Relaxed crystal structures

Li4MgP2 (R-3m), relaxed in r2SCAN:
{"group": "R-3m", "cell": {"a": 4.173, "c": 20.775}, "sites": [["Li", "6c", 0, 0, 0.1344], ["Li", "6c", 0, 0, 0.3958], ["Mg", "3a", 0, 0, 0], ["P", "6c", 0, 0, 0.2577]]}

Cs4CdP2 (R-3m), relaxed in r2SCAN:
{"group": "R-3m", "cell": {"a": 6.249, "c": 28.376}, "sites": [["Cs", "6c", 0, 0, 0.2085], ["Cs", "6c", 0, 0, 0.3848], ["Cd", "3a", 0, 0, 0], ["P", "6c", 0, 0, 0.0845]]}

Li4HgP2 (R-3m), relaxed in r2SCAN:
{"group": "R-3m", "cell": {"a": 4.36, "c": 24.26}, "sites": [["Li", "6c", 0, 0, 0.2047], ["Li", "6c", 0, 0, 0.4186], ["Hg", "3a", 0, 0, 0], ["P", "6c", 0, 0, 0.0986]]}
